Relaxed structures from a DFT study of an adlayer of N(CH3)2 on Si-terminated NbSi2(10-12)

They can include metastable forms and reference structures, such as a clean host or a free molecule. Learned potentials proposed many of the starting structures, and made any amorphous part.

A slab (C14H42N7Nb27Si60), relaxed in rev-vdW-DF2 with the first 45 atoms held:
150
Lattice="14.3393 0 0 -4.658 10.7008 0 0 0 25" pbc="T T F"
Si 10.837 1.617 6
Si 6.56 2.243 6.037
Si -0.275 5.184 6
Si 9.787 5.81 6.037
Si 2.952 8.751 6
Si -1.325 9.377 6.037
Si 13.782 0.504 6.487
Si 2.67 4.071 6.487
Si 5.897 7.638 6.487
Nb 8.364 0.541 6.881
Si 4.105 1.081 6.863
Nb 11.592 4.108 6.881
Si 7.332 4.648 6.863
Nb 0.479 7.674 6.881
Si 10.559 8.215 6.863
Nb 0.284 2.986 7.313
Nb 3.511 6.553 7.313
Nb 6.738 10.12 7.313
Nb 1.702 0.082 7.744
Nb 4.929 3.648 7.744
Nb 8.156 7.215 7.744
Si 9.119 3.031 7.763
Si -1.993 6.598 7.763
Si 1.234 10.165 7.763
Si 12.238 1.901 8.138
Si 1.126 5.468 8.138
Si 4.353 9.035 8.138
Si 6.803 2.023 8.588
Si 2.526 2.649 8.626
Si 10.03 5.59 8.588
Si 5.753 6.216 8.626
Si -1.082 9.157 8.588
Si 8.981 9.783 8.626
Si 9.748 0.911 9.076
Si -1.364 4.478 9.076
Si 1.863 8.045 9.076
Nb 4.331 0.947 9.47
Si 0.071 1.487 9.451
Nb 7.558 4.514 9.47
Si 3.298 5.054 9.451
Nb 10.785 8.081 9.47
Si 6.525 8.621 9.451
Nb 10.589 3.393 9.901
Nb -0.523 6.96 9.901
Nb 2.704 10.526 9.901
Nb 12.01 0.501 10.304
Si 5.092 3.439 10.322
Nb 0.894 4.068 10.289
Si 8.305 6.993 10.31
Nb 4.128 7.63 10.307
Si -2.793 10.57 10.303
Si 8.201 2.31 10.711
Si 11.463 5.853 10.711
Si 0.339 9.424 10.706
Si 12.852 3.107 11.133
Si 2.73 2.457 11.197
Si 1.719 6.637 11.188
Si 4.947 10.186 11.176
Si 5.923 5.987 11.295
Si 9.175 9.59 11.306
Si 5.753 1.365 11.703
Si 8.904 4.889 11.748
Si -2.15 8.449 11.781
Nb 0.338 1.407 11.985
Nb 3.515 4.95 12.011
Nb 6.752 8.511 12.031
Si 10.5 1.834 12.134
Si -0.678 5.47 12.25
Si 2.548 9.027 12.176
Nb 3.355 0.239 12.348
Nb 6.594 3.763 12.438
Nb 9.787 7.32 12.358
Si 12.22 0.179 12.917
Nb 8.013 0.807 12.891
Si 1.116 3.856 12.868
Nb 11.178 4.403 12.86
Si 4.314 7.48 12.917
Nb 0.137 7.981 12.854
Si 4.104 2.649 13.165
Si 7.426 6.31 13.199
Si -3.65 9.885 13.278
Si 12.827 2.435 13.44
Si 8.968 3.12 13.462
Si 0.933 10.382 13.483
Si -2.307 6.777 13.625
Si 1.817 6.089 13.817
Si 5.147 9.822 13.85
N 6.888 5.16 14.552
H 4.779 5.495 14.604
N 6.65 0.307 14.835
N 12.269 3.397 14.86
H 5.971 2.303 14.98
H -0.003 7.827 15.021
N -3.992 10.022 15.007
H -0.418 4.729 15.052
H 8.876 8.52 15.123
H 2.021 0.923 15.248
H 10.735 1.981 15.194
H 2.44 3.53 15.165
H 8.931 5.039 15.169
H 2.672 9.038 15.212
C 5.595 5.184 15.263
N -2.038 7.238 15.291
H 6.43 7.696 15.32
N 2.082 5.59 15.504
H 8.285 10.157 15.496
C 6.225 1.464 15.637
H 5.371 4.172 15.635
C 7.921 5.005 15.6
C 9.154 9.468 15.607
N 5.531 9.57 15.558
C -1.102 4.147 15.677
C -0.904 8.043 15.666
H -1.115 9.129 15.659
C 1.161 0.465 15.76
C 11.375 2.661 15.767
C 2.269 9.897 15.763
H 0.379 1.247 15.876
C 2.387 4.257 15.988
H 10.441 6.567 15.985
H 7.795 4.043 16.125
H 5.634 5.858 16.134
C 6.093 8.365 16.121
H 9.434 0.729 16.197
H 5.344 1.216 16.261
H 7.056 1.771 16.296
H -0.514 3.446 16.298
H 10.735 3.368 16.324
H -1.646 4.831 16.344
H 7.825 5.824 16.34
H 1.83 7.537 16.25
H 1.341 9.605 16.288
C -3.006 7.092 16.357
H 11.969 2.076 16.494
H 3.356 4.238 16.526
H 2.993 10.211 16.522
C 2.116 6.542 16.596
C 5.319 10.56 16.593
H 1.614 3.913 16.703
H -0.537 7.764 16.674
H 5.344 7.835 16.746
H 9.3 9.292 16.69
H 1.474 0.149 16.774
H -3.321 8.072 16.754
H 6.958 8.589 16.775
H 10.941 0.201 17.017
H 3.132 6.611 17.041
H -2.582 6.512 17.203
H 1.424 6.242 17.409
H 4.739 10.136 17.438

A slab (C14H42N7Nb27Si60), relaxed in rev-vdW-DF2 with the first 45 atoms held:
150
Lattice="14.3393 0 0 -4.658 10.7008 0 0 0 25" pbc="T T F"
Si 10.837 1.617 6
Si 6.56 2.243 6.037
Si -0.275 5.184 6
Si 9.787 5.81 6.037
Si 2.952 8.751 6
Si -1.325 9.377 6.037
Si 13.782 0.504 6.487
Si 2.67 4.071 6.487
Si 5.897 7.638 6.487
Nb 8.364 0.541 6.881
Si 4.105 1.081 6.863
Nb 11.592 4.108 6.881
Si 7.332 4.648 6.863
Nb 0.479 7.674 6.881
Si 10.559 8.215 6.863
Nb 0.284 2.986 7.313
Nb 3.511 6.553 7.313
Nb 6.738 10.12 7.313
Nb 1.702 0.082 7.744
Nb 4.929 3.648 7.744
Nb 8.156 7.215 7.744
Si 9.119 3.031 7.763
Si -1.993 6.598 7.763
Si 1.234 10.165 7.763
Si 12.238 1.901 8.138
Si 1.126 5.468 8.138
Si 4.353 9.035 8.138
Si 6.803 2.023 8.588
Si 2.526 2.649 8.626
Si 10.03 5.59 8.588
Si 5.753 6.216 8.626
Si -1.082 9.157 8.588
Si 8.981 9.783 8.626
Si 9.748 0.911 9.076
Si -1.364 4.478 9.076
Si 1.863 8.045 9.076
Nb 4.331 0.947 9.47
Si 0.071 1.487 9.451
Nb 7.558 4.514 9.47
Si 3.298 5.054 9.451
Nb 10.785 8.081 9.47
Si 6.525 8.621 9.451
Nb 10.589 3.393 9.901
Nb -0.523 6.96 9.901
Nb 2.704 10.526 9.901
Nb 12.005 0.499 10.284
Si 5.078 3.423 10.304
Nb 0.896 4.071 10.291
Si 8.306 7.023 10.323
Nb 4.123 7.636 10.297
Si -2.81 10.555 10.303
Si 8.223 2.276 10.726
Si 11.446 5.846 10.722
Si 0.333 9.422 10.705
Si 2.705 2.437 11.212
Si 12.835 3.068 11.188
Si 1.735 6.63 11.173
Si 9.168 9.58 11.215
Si 4.936 10.199 11.194
Si 5.921 6.025 11.312
Si 5.722 1.32 11.732
Si -2.168 8.461 11.738
Si 8.955 4.896 11.771
Nb 0.314 1.382 12.015
Nb 3.54 4.933 12.005
Nb 6.76 8.546 12.002
Si 10.407 1.885 12.177
Si -0.715 5.457 12.182
Si 2.516 9.011 12.179
Nb 3.318 0.215 12.373
Nb 6.554 3.75 12.361
Nb 9.802 7.358 12.39
Si 12.301 0.46 12.861
Nb 7.993 0.804 12.91
Si 1.167 4.007 12.878
Nb 11.239 4.365 12.903
Si 4.392 7.57 12.924
Nb 0.098 7.944 12.854
Si 4.107 2.65 13.157
Si 7.388 6.33 13.249
Si -3.775 9.787 13.168
Si 0.92 10.324 13.515
Si 8.846 3.201 13.553
Si -2.27 6.769 13.586
Si 2.213 6.468 13.8
Si -0.958 3.001 13.883
Si 5.571 10.305 13.906
H 6.475 3.977 14.697
N 6.581 0.251 14.903
H 1.385 1.648 14.906
N 9.947 3.888 14.867
N 6.928 6.02 14.91
N -1.167 7.523 14.857
H -2.048 9.454 15.026
H 5.629 2.129 15.139
H 9.414 5.933 15.105
H 8.227 9.807 15.12
H 10.648 1.909 15.249
H 5.072 4.976 15.191
H -0.334 5.609 15.238
H 2.865 9.085 15.219
C 6.166 4.862 15.305
N 2.709 5.966 15.445
N -0.37 2.65 15.521
H 1.599 4.182 15.466
H 7.943 7.683 15.649
N 6.189 10.213 15.565
C 9.674 5.063 15.712
H 4.091 7.528 15.743
C -1.654 8.654 15.666
C 6.056 1.329 15.753
C 0.741 1.752 15.793
C 10.243 2.772 15.791
C -0.601 6.524 15.782
C 2.239 9.795 15.768
C 7.114 7.023 15.938
C 7.594 10.184 15.938
H 0.409 0.733 16.074
C 2.232 4.787 16.128
H 6.224 7.655 16.098
H 1.317 9.279 16.096
H 12.598 0.5 16.202
H 9.321 2.467 16.321
H 10.59 5.301 16.282
C 3.493 6.809 16.323
H 0.307 6.931 16.257
H -0.82 9.068 16.258
H 9.062 0.189 16.422
H 5.258 0.952 16.423
H 6.87 1.748 16.371
H 6.393 4.576 16.353
H 8.861 4.852 16.431
H -2.452 8.326 16.361
H 10.967 3.098 16.544
H -1.662 3.988 16.49
H 3.081 4.156 16.466
H 1.356 2.145 16.625
H -1.334 6.273 16.573
C -0.935 3.204 16.734
H 2.766 10.127 16.671
C 5.362 10.46 16.729
H 7.755 9.535 16.82
H 4.192 6.194 16.92
H 7.376 6.541 16.9
H 1.636 5.044 17.03
H 2.866 7.378 17.044
H 5.173 9.538 17.317
H 10.511 0.483 17.407
H 12.907 2.438 17.364
H -0.14 3.662 17.354

A slab (C14H42N7Nb27Si60), relaxed in rev-vdW-DF2 with the first 45 atoms held:
150
Lattice="14.3393 0 0 -4.658 10.7008 0 0 0 25" pbc="T T F"
Si 10.837 1.617 6
Si 6.56 2.243 6.037
Si -0.275 5.184 6
Si 9.787 5.81 6.037
Si 2.952 8.751 6
Si -1.325 9.377 6.037
Si 13.782 0.504 6.487
Si 2.67 4.071 6.487
Si 5.897 7.638 6.487
Nb 8.364 0.541 6.881
Si 4.105 1.081 6.863
Nb 11.592 4.108 6.881
Si 7.332 4.648 6.863
Nb 0.479 7.674 6.881
Si 10.559 8.215 6.863
Nb 0.284 2.986 7.313
Nb 3.511 6.553 7.313
Nb 6.738 10.12 7.313
Nb 1.702 0.082 7.744
Nb 4.929 3.648 7.744
Nb 8.156 7.215 7.744
Si 9.119 3.031 7.763
Si -1.993 6.598 7.763
Si 1.234 10.165 7.763
Si 12.238 1.901 8.138
Si 1.126 5.468 8.138
Si 4.353 9.035 8.138
Si 6.803 2.023 8.588
Si 2.526 2.649 8.626
Si 10.03 5.59 8.588
Si 5.753 6.216 8.626
Si -1.082 9.157 8.588
Si 8.981 9.783 8.626
Si 9.748 0.911 9.076
Si -1.364 4.478 9.076
Si 1.863 8.045 9.076
Nb 4.331 0.947 9.47
Si 0.071 1.487 9.451
Nb 7.558 4.514 9.47
Si 3.298 5.054 9.451
Nb 10.785 8.081 9.47
Si 6.525 8.621 9.451
Nb 10.589 3.393 9.901
Nb -0.523 6.96 9.901
Nb 2.704 10.526 9.901
Nb 12.01 0.501 10.304
Si 5.091 3.44 10.322
Nb 0.893 4.067 10.289
Si 8.305 6.993 10.31
Nb 4.128 7.63 10.307
Si -2.793 10.57 10.303
Si 8.201 2.31 10.711
Si 11.462 5.853 10.71
Si 0.339 9.424 10.707
Si 12.852 3.106 11.134
Si 2.73 2.457 11.197
Si 1.719 6.638 11.188
Si 4.946 10.186 11.176
Si 5.923 5.987 11.296
Si 9.176 9.59 11.306
Si 5.753 1.366 11.704
Si 8.904 4.889 11.748
Si -2.149 8.449 11.78
Nb 0.338 1.407 11.985
Nb 3.514 4.949 12.011
Nb 6.752 8.511 12.031
Si 10.5 1.834 12.134
Si -0.678 5.47 12.249
Si 2.547 9.028 12.177
Nb 3.356 0.239 12.348
Nb 6.594 3.763 12.438
Nb 9.788 7.32 12.359
Si 12.22 0.179 12.917
Nb 8.013 0.808 12.892
Si 1.116 3.854 12.867
Nb 11.179 4.402 12.86
Si 4.313 7.48 12.917
Nb 0.137 7.981 12.854
Si 4.102 2.65 13.168
Si 7.427 6.31 13.199
Si -3.647 9.884 13.279
Si 12.827 2.434 13.441
Si 8.968 3.12 13.462
Si 0.933 10.382 13.485
Si -2.306 6.777 13.624
Si 1.815 6.084 13.815
Si 5.148 9.822 13.849
N 6.889 5.16 14.551
H 4.78 5.495 14.603
N 6.649 0.31 14.836
N 12.268 3.399 14.86
H 5.97 2.306 14.981
H 0.01 7.801 15.023
N -3.982 10.026 15.009
H -0.418 4.73 15.051
H 8.86 8.55 15.125
H 10.734 1.983 15.196
H 2.369 3.512 15.168
H 8.933 5.043 15.168
H 2.677 9.043 15.213
H 2.068 0.894 15.251
C 5.598 5.187 15.262
N -2.035 7.236 15.291
H 6.442 7.702 15.32
N 2.084 5.584 15.502
H 8.299 10.196 15.509
C 6.222 1.466 15.638
H 5.374 4.175 15.638
C 7.922 5.005 15.599
C 9.158 9.492 15.612
N 5.532 9.572 15.558
C -1.103 4.148 15.677
C -0.886 8.014 15.676
H -1.079 9.103 15.694
C 1.201 0.453 15.765
C 11.375 2.663 15.768
C 2.269 9.9 15.764
H 0.437 1.251 15.892
C 2.369 4.246 15.986
H 10.429 6.595 15.972
H 7.799 4.04 16.121
H 5.637 5.863 16.132
C 6.104 8.371 16.122
H 9.428 0.728 16.195
H 1.878 7.537 16.247
H 5.339 1.218 16.259
H 7.051 1.773 16.3
H -0.515 3.447 16.298
H 10.736 3.371 16.326
H -1.646 4.833 16.343
H 7.825 5.821 16.342
H 1.339 9.602 16.285
C -3.011 7.1 16.352
H 11.969 2.077 16.494
H 3.355 4.2 16.488
H 2.988 10.215 16.527
C 2.159 6.54 16.589
C 5.317 10.562 16.592
H 1.612 3.931 16.731
H -0.518 7.708 16.677
H 9.304 9.308 16.693
H 1.514 0.125 16.776
H 5.361 7.839 16.751
H -3.309 8.084 16.753
H 6.97 8.603 16.771
H 10.938 0.207 17.015
H 3.185 6.597 17.009
H -2.6 6.508 17.196
H 1.482 6.253 17.419
H 4.739 10.136 17.438

A slab (C14H42N7Nb27Si60), relaxed in rev-vdW-DF2 with the first 45 atoms held:
150
Lattice="14.3393 0 0 -4.658 10.7008 0 0 0 25" pbc="T T F"
Si 10.837 1.617 6
Si 6.56 2.243 6.037
Si -0.275 5.184 6
Si 9.787 5.81 6.037
Si 2.952 8.751 6
Si -1.325 9.377 6.037
Si 13.782 0.504 6.487
Si 2.67 4.071 6.487
Si 5.897 7.638 6.487
Nb 8.364 0.541 6.881
Si 4.105 1.081 6.863
Nb 11.592 4.108 6.881
Si 7.332 4.648 6.863
Nb 0.479 7.674 6.881
Si 10.559 8.215 6.863
Nb 0.284 2.986 7.313
Nb 3.511 6.553 7.313
Nb 6.738 10.12 7.313
Nb 1.702 0.082 7.744
Nb 4.929 3.648 7.744
Nb 8.156 7.215 7.744
Si 9.119 3.031 7.763
Si -1.993 6.598 7.763
Si 1.234 10.165 7.763
Si 12.238 1.901 8.138
Si 1.126 5.468 8.138
Si 4.353 9.035 8.138
Si 6.803 2.023 8.588
Si 2.526 2.649 8.626
Si 10.03 5.59 8.588
Si 5.753 6.216 8.626
Si -1.082 9.157 8.588
Si 8.981 9.783 8.626
Si 9.748 0.911 9.076
Si -1.364 4.478 9.076
Si 1.863 8.045 9.076
Nb 4.331 0.947 9.47
Si 0.071 1.487 9.451
Nb 7.558 4.514 9.47
Si 3.298 5.054 9.451
Nb 10.785 8.081 9.47
Si 6.525 8.621 9.451
Nb 10.589 3.393 9.901
Nb -0.523 6.96 9.901
Nb 2.704 10.526 9.901
Nb 11.999 0.495 10.307
Si 5.091 3.455 10.305
Nb 0.887 4.06 10.293
Si 8.313 7.021 10.319
Nb 4.119 7.635 10.289
Si -2.812 10.555 10.291
Si 8.225 2.286 10.718
Si 11.449 5.847 10.721
Si 0.342 9.422 10.707
Si 1.711 6.61 11.119
Si 12.838 3.045 11.194
Si 9.169 9.581 11.227
Si 4.94 10.195 11.196
Si 2.7 2.47 11.271
Si 5.951 6.042 11.299
Si 5.745 1.336 11.729
Si -2.166 8.463 11.719
Si 8.987 4.897 11.758
Nb 0.335 1.373 12.002
Nb 3.556 4.979 11.976
Nb 6.773 8.53 11.998
Si 10.39 1.862 12.162
Si -0.69 5.452 12.187
Si 2.519 9.024 12.193
Nb 3.32 0.216 12.335
Nb 6.572 3.791 12.357
Nb 9.82 7.36 12.371
Si 12.198 0.279 12.918
Nb 7.974 0.799 12.879
Si 1.103 3.837 12.923
Nb 11.247 4.322 12.894
Si 4.352 7.421 12.874
Nb 0.074 7.981 12.879
Si -3.74 9.797 13.152
Si 4.112 2.764 13.26
Si 7.456 6.3 13.3
Si 1.855 6.248 13.491
Si 0.89 10.396 13.539
Si 8.829 3.222 13.561
Si -2.273 6.743 13.569
Si 12.978 2.457 13.834
Si 4.979 9.599 13.842
N 6.642 0.355 14.861
N 3.603 2.771 14.945
N 10.025 3.755 14.872
N -1.188 7.519 14.857
H 3.244 0.706 15.076
H 10.343 1.679 15.09
H 6.116 2.4 15.062
H 6.103 4.579 15.126
N 7.314 6.284 15.055
H -2.233 9.357 15.07
H 3.94 4.829 15.212
H -0.258 5.647 15.21
H 9.713 5.812 15.199
H 8.213 8.176 15.239
H 2.43 9.015 15.239
H 8.854 10.645 15.276
H 4.609 7.123 15.423
H 1.846 1.728 15.496
N 13.443 2.043 15.496
N 5.243 9.125 15.546
C 2.945 1.645 15.572
C 6.379 1.544 15.685
C 10.281 2.576 15.716
C 3.455 3.985 15.721
C -1.712 8.616 15.688
C 10.006 4.923 15.756
C 6.711 5.199 15.805
C -0.566 6.54 15.768
C 2.265 9.949 15.792
H 2.386 4.255 15.857
C 7.89 7.34 15.877
H 11.052 0.113 16.003
C 13.708 0.722 16.029
H -1.087 4.033 16.113
H 11.023 5.079 16.157
H 0.326 6.985 16.24
C 4.688 7.938 16.16
H -0.876 9.114 16.21
H 7.295 1.789 16.251
H 11.22 2.695 16.272
H 7.451 4.532 16.286
H 0.418 0.607 16.367
H 5.563 1.355 16.409
H 9.454 2.443 16.441
H -2.424 8.228 16.442
H 3.153 10.189 16.39
C -0.692 3.081 16.485
H 8.767 6.995 16.457
H 1.407 9.802 16.478
C 5.766 10.072 16.509
H 3.221 1.569 16.644
H 9.33 4.765 16.617
H 6.051 5.584 16.602
H -1.28 6.248 16.564
H 7.159 7.715 16.605
H 3.68 8.09 16.598
H 0.381 3.222 16.73
H 3.904 3.864 16.728
H 13.064 0.523 16.909
H 5.33 7.596 16.989
H 4.982 10.613 17.083
H 6.401 9.553 17.251
H -1.213 2.837 17.433

A slab (C16H48N8Nb27Si60), relaxed in rev-vdW-DF2 with the first 45 atoms held:
159
Lattice="14.3393 0 0 -4.658 10.7008 0 0 0 25" pbc="T T F"
Si 10.837 1.617 6
Si 6.56 2.243 6.037
Si -0.275 5.184 6
Si 9.787 5.81 6.037
Si 2.952 8.751 6
Si -1.325 9.377 6.037
Si 13.782 0.504 6.487
Si 2.67 4.071 6.487
Si 5.897 7.638 6.487
Nb 8.364 0.541 6.881
Si 4.105 1.081 6.863
Nb 11.592 4.108 6.881
Si 7.332 4.648 6.863
Nb 0.479 7.674 6.881
Si 10.559 8.215 6.863
Nb 0.284 2.986 7.313
Nb 3.511 6.553 7.313
Nb 6.738 10.12 7.313
Nb 1.702 0.082 7.744
Nb 4.929 3.648 7.744
Nb 8.156 7.215 7.744
Si 9.119 3.031 7.763
Si -1.993 6.598 7.763
Si 1.234 10.165 7.763
Si 12.238 1.901 8.138
Si 1.126 5.468 8.138
Si 4.353 9.035 8.138
Si 6.803 2.023 8.588
Si 2.526 2.649 8.626
Si 10.03 5.59 8.588
Si 5.753 6.216 8.626
Si -1.082 9.157 8.588
Si 8.981 9.783 8.626
Si 9.748 0.911 9.076
Si -1.364 4.478 9.076
Si 1.863 8.045 9.076
Nb 4.331 0.947 9.47
Si 0.071 1.487 9.451
Nb 7.558 4.514 9.47
Si 3.298 5.054 9.451
Nb 10.785 8.081 9.47
Si 6.525 8.621 9.451
Nb 10.589 3.393 9.901
Nb -0.523 6.96 9.901
Nb 2.704 10.526 9.901
Nb 12.003 0.503 10.279
Si 5.079 3.458 10.318
Nb 0.9 4.073 10.302
Si 8.299 7.019 10.31
Nb 4.123 7.628 10.288
Si -2.805 10.561 10.299
Si 8.22 2.274 10.719
Si 11.45 5.85 10.7
Si 0.338 9.412 10.702
Si 12.842 3.073 11.169
Si 1.72 6.625 11.189
Si 9.156 9.577 11.187
Si 4.947 10.197 11.176
Si 2.684 2.442 11.293
Si 5.927 6.03 11.318
Si -2.164 8.451 11.716
Si 5.732 1.327 11.773
Si 8.947 4.902 11.757
Nb 0.3 1.382 12.023
Nb 3.537 4.956 12.005
Nb 6.767 8.539 11.997
Si 2.531 8.989 12.141
Si 10.406 1.875 12.157
Si -0.701 5.441 12.191
Nb 3.335 0.174 12.341
Nb 6.568 3.762 12.366
Nb 9.795 7.357 12.357
Si 12.291 0.464 12.853
Nb 8.025 0.772 12.897
Si 1.186 3.997 12.938
Nb 11.225 4.357 12.863
Si 4.408 7.582 12.896
Nb 0.092 7.949 12.864
Si -3.792 9.781 13.118
Si 4.138 2.731 13.241
Si 7.419 6.334 13.263
Si 8.857 3.204 13.538
Si -2.3 6.751 13.519
Si 0.995 10.296 13.49
Si -1.054 2.981 13.843
Si 2.301 6.64 13.907
Si 5.594 10.259 13.908
H 2.748 0.49 14.553
N 10.005 3.847 14.846
H 5.95 4.351 14.791
N -1.304 7.544 14.828
N 6.714 0.185 14.878
N 3.722 2.331 14.911
H 0.686 1.098 15.024
N 7.119 6.086 14.974
H 6.167 2.205 15.141
H 9.531 5.893 15.129
H -2.429 9.33 15.051
H 8.282 9.883 15.099
H 10.548 1.813 15.162
H -0.325 5.712 15.209
H 2.73 8.901 15.2
C 3.408 0.984 15.31
H 4.772 7.327 15.348
H 4.276 0.329 15.485
N -0.654 2.632 15.531
C 6.616 4.853 15.525
H 8.188 7.801 15.505
H 3.85 4.286 15.626
N 2.892 6.382 15.594
N 6.226 10.165 15.567
C 6.519 1.36 15.735
C 10.29 2.708 15.739
C 9.864 5.03 15.706
C -1.909 8.588 15.664
H 7.41 4.135 15.807
C -0.711 6.582 15.755
C 2.258 9.714 15.757
C 0.448 1.762 15.866
C 7.636 10.228 15.921
C 3.843 3.26 16.013
C 7.503 7.077 15.963
H 1.341 2.36 16.113
H 10.845 5.271 16.147
C 4.086 6.997 16.141
H 12.569 0.569 16.161
H 2.812 0.973 16.241
H 7.48 1.632 16.202
H 1.291 9.35 16.157
H 1.349 5.137 16.317
H 0.107 7.078 16.289
H -1.125 9.084 16.261
H 9.098 0.116 16.446
H 9.403 2.494 16.364
H 11.116 2.947 16.411
H -1.744 4.201 16.408
H 6.012 5.041 16.426
H 6.634 7.633 16.357
H -2.65 8.145 16.359
H 5.799 1.151 16.549
H 9.166 4.829 16.539
H -1.455 6.25 16.505
H 4.748 3.095 16.63
H 2.885 9.984 16.614
H 0.21 1.128 16.745
H 2.978 3.155 16.69
C -1.014 3.434 16.679
C 2.124 5.817 16.686
C 5.422 10.441 16.741
H 4.619 6.28 16.792
H 8.025 6.612 16.819
H 3.847 7.872 16.778
H 7.848 9.602 16.808
H -0.127 3.945 17.106
H 2.791 5.238 17.35
H 1.656 6.591 17.329
H 10.561 0.518 17.366
H 5.291 9.546 17.383
H 12.906 2.807 17.493

A slab (C16H48N8Nb27Si60), relaxed in rev-vdW-DF2 with the first 45 atoms held:
159
Lattice="14.3393 0 0 -4.658 10.7008 0 0 0 25" pbc="T T F"
Si 10.837 1.617 6
Si 6.56 2.243 6.037
Si -0.275 5.184 6
Si 9.787 5.81 6.037
Si 2.952 8.751 6
Si -1.325 9.377 6.037
Si 13.782 0.504 6.487
Si 2.67 4.071 6.487
Si 5.897 7.638 6.487
Nb 8.364 0.541 6.881
Si 4.105 1.081 6.863
Nb 11.592 4.108 6.881
Si 7.332 4.648 6.863
Nb 0.479 7.674 6.881
Si 10.559 8.215 6.863
Nb 0.284 2.986 7.313
Nb 3.511 6.553 7.313
Nb 6.738 10.12 7.313
Nb 1.702 0.082 7.744
Nb 4.929 3.648 7.744
Nb 8.156 7.215 7.744
Si 9.119 3.031 7.763
Si -1.993 6.598 7.763
Si 1.234 10.165 7.763
Si 12.238 1.901 8.138
Si 1.126 5.468 8.138
Si 4.353 9.035 8.138
Si 6.803 2.023 8.588
Si 2.526 2.649 8.626
Si 10.03 5.59 8.588
Si 5.753 6.216 8.626
Si -1.082 9.157 8.588
Si 8.981 9.783 8.626
Si 9.748 0.911 9.076
Si -1.364 4.478 9.076
Si 1.863 8.045 9.076
Nb 4.331 0.947 9.47
Si 0.071 1.487 9.451
Nb 7.558 4.514 9.47
Si 3.298 5.054 9.451
Nb 10.785 8.081 9.47
Si 6.525 8.621 9.451
Nb 10.589 3.393 9.901
Nb -0.523 6.96 9.901
Nb 2.704 10.526 9.901
Nb 12.003 0.504 10.278
Si 5.08 3.457 10.321
Nb 0.902 4.074 10.305
Si 8.301 7.022 10.305
Nb 4.124 7.629 10.293
Si -2.804 10.562 10.299
Si 8.218 2.276 10.719
Si 11.453 5.847 10.701
Si 0.338 9.411 10.701
Si 12.841 3.074 11.172
Si 1.72 6.627 11.192
Si 9.158 9.581 11.184
Si 4.944 10.199 11.175
Si 2.685 2.439 11.292
Si 5.923 6.03 11.324
Si -2.16 8.453 11.718
Si 5.732 1.327 11.771
Si 8.952 4.896 11.755
Nb 0.299 1.384 12.024
Nb 3.534 4.952 12.006
Nb 6.767 8.551 11.989
Si 2.536 8.982 12.139
Si 10.411 1.874 12.157
Si -0.703 5.444 12.192
Nb 3.338 0.173 12.341
Nb 9.805 7.36 12.346
Nb 6.571 3.763 12.376
Si 12.293 0.465 12.854
Nb 8.023 0.772 12.893
Si 1.183 4.003 12.94
Nb 11.225 4.361 12.871
Si 4.406 7.572 12.913
Nb 0.09 7.948 12.863
Si -3.794 9.781 13.118
Si 4.131 2.724 13.246
Si 7.467 6.363 13.211
Si 8.864 3.193 13.528
Si -2.299 6.748 13.527
Si 1.002 10.288 13.48
Si -1.053 2.989 13.848
Si 2.285 6.606 13.918
Si 5.591 10.265 13.904
H 2.743 0.448 14.498
H 6.597 4.061 14.729
N -1.305 7.543 14.833
N 6.719 0.174 14.868
N 3.709 2.286 14.911
N 9.977 3.837 14.855
N 7.13 6.088 14.899
H 0.719 1.148 15.034
H 5.237 5.154 15.125
H 2.776 8.903 15.149
H -2.455 9.313 15.068
H 8.273 9.836 15.083
H 10.591 1.821 15.163
H 6.12 2.17 15.165
H -0.316 5.715 15.206
H 9.52 5.886 15.155
C 3.396 0.93 15.272
C 6.309 4.982 15.3
H 4.261 0.273 15.452
N -0.65 2.655 15.537
H 4.571 7.525 15.522
N 2.835 6.318 15.626
H 8.25 7.703 15.591
N 6.225 10.16 15.562
C 6.499 1.328 15.744
C 10.26 2.69 15.74
H 3.734 4.208 15.708
C 9.744 4.992 15.735
C -1.923 8.574 15.675
C 2.29 9.694 15.726
C -0.698 6.584 15.754
C 0.448 1.784 15.887
C 7.409 7.076 15.919
C 7.639 10.204 15.904
C 3.843 3.173 16.047
H 12.59 0.542 16.133
H 6.558 7.744 16.127
H 1.333 9.301 16.124
H 2.78 0.896 16.189
H 7.453 1.621 16.213
H 1.328 2.379 16.185
H 1.352 4.938 16.216
H 9.352 2.426 16.311
H 10.663 5.177 16.32
C 3.933 7.022 16.263
H 0.126 7.087 16.274
H -1.145 9.075 16.276
H -1.795 4.19 16.396
H 6.468 4.726 16.366
H 8.924 4.785 16.448
H -2.658 8.116 16.367
H 9.111 0.123 16.463
H 11.035 2.954 16.464
H -1.433 6.25 16.513
H 5.787 1.087 16.556
H 4.804 3.067 16.588
H 2.918 9.961 16.581
H 0.186 1.121 16.737
C -1.064 3.429 16.685
C 2.06 5.65 16.656
C 5.432 10.431 16.745
H 3.048 2.962 16.781
H 4.558 6.321 16.85
H 7.846 9.584 16.797
H 7.701 6.578 16.864
H 3.569 7.787 16.979
H -0.202 3.946 17.154
H 2.735 5.088 17.326
H 1.512 6.356 17.31
H 10.586 0.493 17.376
H 5.294 9.529 17.375
H 12.835 2.782 17.472
